Relaxed crystal structures

NaSCN (Pnma), relaxed in PBE:
{"group": "Pnma", "cell": {"a": 13.63, "b": 4.125, "c": 5.702}, "sites": [["Na", "4c", 0.1044, 0.25, 0.0723], ["C", "4c", 0.3834, 0.25, 0.1363], ["N", "4c", 0.4315, 0.25, 0.3099], ["S", "4c", 0.3155, 0.25, 0.8993]]}

Si(CN2)2 (Pn-3m), relaxed in PBE:
{"group": "Pn-3m", "origin": 1, "cell": {"a": 6.687}, "sites": [["Si", "2a", 0, 0, 0], ["C", "4b", 0.25, 0.25, 0.25], ["N", "8e", 0.1456, 0.1456, 0.1456]]}

Si(CN2)2 (P-4n2), relaxed in PBE:
{"group": "P-4n2", "cell": {"a": 6.44, "c": 6.827}, "sites": [["Si", "2a", 0, 0, 0], ["C", "4f", 0.2081, 0.2919, 0.25], ["N", "8i", 0.0982, 0.1917, 0.1415]]}

Mg(CN)2 (P-43m), relaxed in PBE:
{"group": "P-43m", "cell": {"a": 6.233}, "sites": [["Mg", "1a", 0, 0, 0], ["Mg", "1b", 0.5, 0.5, 0.5], ["C", "4e", 0.2023, 0.2023, 0.2023], ["N", "4e", 0.3103, 0.3103, 0.3103]]}

MgCN2 (R-3m), relaxed in PBE:
{"group": "R-3m", "cell": {"a": 3.306, "c": 14.201}, "sites": [["Mg", "3a", 0, 0, 0], ["C", "3b", 0, 0, 0.5], ["N", "6c", 0, 0, 0.4133]]}

Al(CN2)(NH2) (I212121), relaxed in PBE:
{"group": "I2_12_12_1", "cell": {"a": 7.91, "b": 4.733, "c": 12.203}, "sites": [["Al", "4c", 0, 0.25, 0.1528], ["N", "4a", 0.1191, 0, 0.25], ["C", "4b", 0.25, 0.4507, 0], ["N", "8d", 0.1555, 0.4592, 0.0793], ["H", "8d", 0.1969, 0.1248, 0.2973]]}

Al(CN2)(NH2) (Ima2), relaxed in PBE:
{"group": "Ima2", "cell": {"a": 10.138, "b": 9.699, "c": 5.25}, "sites": [["Al", "4b", 0.25, 0.1485, 0], ["N", "4b", 0.25, 0.3343, 0.134], ["C", "4a", 0, 0, 0.1047], ["N", "8c", 0.099, 0.0712, 0.111], ["H", "8c", 0.1701, 0.3851, 0.0579]]}

Al2(CN2)3 (Cmmm), relaxed in PBE:
{"group": "Cmmm", "cell": {"a": 11.534, "b": 10.409, "c": 5.08}, "sites": [["Al", "4g", 0.1255, 0, 0], ["N", "4k", 0, 0, 0.2592], ["C", "2d", 0, 0, 0.5], ["C", "4e", 0.25, 0.25, 0], ["N", "8p", 0.2004, 0.1471, 0]]}

BeCN2H(NH2) (Cc), relaxed in PBE:
{"group": "Ia", "cell": {"a": 7.701, "b": 10.229, "c": 5.225, "beta": 105.82}, "sites": [["Be", "4a", 0, 0.176, 0], ["N", "4a", 0.064, 0.3066, 0.8405], ["H", "4a", 0.2024, 0.3076, 0.8959], ["H", "4a", 1.033, 0.3896, 0.929], ["N", "4a", 0.7626, 0.1655, 0.8726], ["H", "4a", 0.7209, 0.2127, 0.6918], ["C", "4a", 0.6714, 1.0615, 0.8907], ["N", "4a", 0.0944, 0.0337, 0.9246]]}

BeC2N4H2 (I-4), relaxed in PBE:
{"group": "I-4", "cell": {"a": 8.58, "c": 12.634}, "sites": [["Be", "2a", 0, 0, 0], ["Be", "2c", 0, 0.5, 0.25], ["N", "8g", 0.1271, 0.1132, 0.072], ["C", "8g", 0.0928, 0.2352, 0.1271], ["N", "8g", 0.0528, 0.3461, 0.1744], ["H", "8g", 0.2415, 0.082, 0.0762]]}

Be2C3N6H3(NH2) (P1), relaxed in PBE:
{"group": "P1", "cell": {"a": 6.761, "b": 7.437, "c": 7.412, "alpha": 58.24, "beta": 66.16, "gamma": 76.4}, "sites": [["Be", "1a", 0, 0, 0], ["Be", "1a", 0.1643, 0.2125, 0.1565], ["N", "1a", 0.0838, 0.2226, 0.9597], ["H", "1a", 0.9645, 0.3377, 0.9321], ["H", "1a", 0.2081, 0.2823, 0.8085], ["N", "1a", 0.7512, 0.9144, 0.2255], ["C", "1a", 0.5644, -0.0118, 0.204], ["N", "1a", 0.4012, 0.0668, 0.1702], ["H", "1a", 0.748, 0.7643, 0.3562], ["N", "1a", 0.1889, 0.8008, 0.0772], ["C", "1a", 0.2038, 0.6189, 0.0903], ["N", "1a", 0.2072, 0.4565, 0.0969], ["H", "1a", 0.3011, 0.8283, 0.1192], ["N", "1a", 0.9643, 0.04, 0.7691], ["C", "1a", 0.9565, 0.0604, 0.6032], ["N", "1a", 0.9609, 0.0924, 0.4136], ["H", "1a", 0.8411, 0.0251, 0.4196]]}

MgC2N4H2 (P-4), relaxed in PBE:
{"group": "P-4", "cell": {"a": 7.282, "c": 5.991}, "sites": [["Mg", "1a", 0, 0, 0], ["Mg", "1d", 0.5, 0.5, 0.5], ["N", "4h", 0.2427, 0.0087, 0.1766], ["C", "4h", 0.3275, 0.1488, 0.2565], ["N", "4h", 0.4018, 0.2826, 0.3231], ["H", "4h", 0.3077, 0.888, 0.2155]]}

BeC2N4H2 (Cc), relaxed in PBE:
{"group": "Cc", "cell": {"a": 6.373, "b": 7.924, "c": 10.19, "beta": 100.47}, "sites": [["Be", "4a", 0, 0.9003, 0], ["N", "4a", 0.2725, 0.9238, 0.0117], ["H", "4a", 0.3713, 0.8321, 0.0585], ["C", "4a", 0.3665, 0.0627, -0.0062], ["N", "4a", 0.4432, 0.1927, -0.0297], ["N", "4a", 0.9227, -0.039, 0.1429], ["H", "4a", 0.7326, 0.0887, -0.1064], ["C", "4a", 0.8914, -0.0351, 0.2535], ["N", "4a", 0.8644, -0.025, 0.375]]}
